Relaxed point defects in YNi (Cmcm)

Each is one defect in a periodic cell, named by the atoms that it adds and removes. Nearby atoms may have rearranged, and its site needn't be the most stable one. Unless it was free, the lattice is the bulk crystal's, which may come from another functional.

One interstitial H atom (HNi16Y16), relaxed in r2SCAN with the lattice free:
33
Lattice="0 -0.0036 8.1806 7.5721 0.0018 -4.0903 -7.5721 10.4219 8.1762" pbc="T T T"
Ni 5.682 0.682 -1.09
Y -0.004 1.464 1.014
Y 3.782 1.466 1.012
Ni 3.777 4.489 1.012
Ni 5.682 0.802 3.03
Ni 1.9 0.726 3.052
Y -1.89 3.752 3.061
Y 1.905 3.756 3.059
Ni 0.026 5.891 3.057
Y 0.01 1.464 5.102
Y 3.796 1.462 5.105
Ni 0.015 4.487 5.103
Ni 3.783 4.499 5.108
Y -1.89 6.614 5.123
Y 1.89 6.67 5.11
Ni -1.89 9.691 5.121
Ni 1.891 0.724 7.143
Y 1.886 3.754 7.15
Y -1.89 3.752 7.154
Ni -3.788 5.925 7.166
Ni 0.008 5.925 7.166
Y -3.798 8.978 7.178
Y 0.018 8.978 7.178
Ni 0.008 4.497 9.198
Y -1.89 6.66 9.201
Y 1.901 6.668 9.201
Ni -5.7 9.713 9.186
Ni -1.89 9.751 9.166
Ni -3.807 5.887 11.238
Y -3.783 8.989 11.221
Y 0.003 8.989 11.221
H -1.89 8.505 12.264
Ni -5.652 9.711 13.276
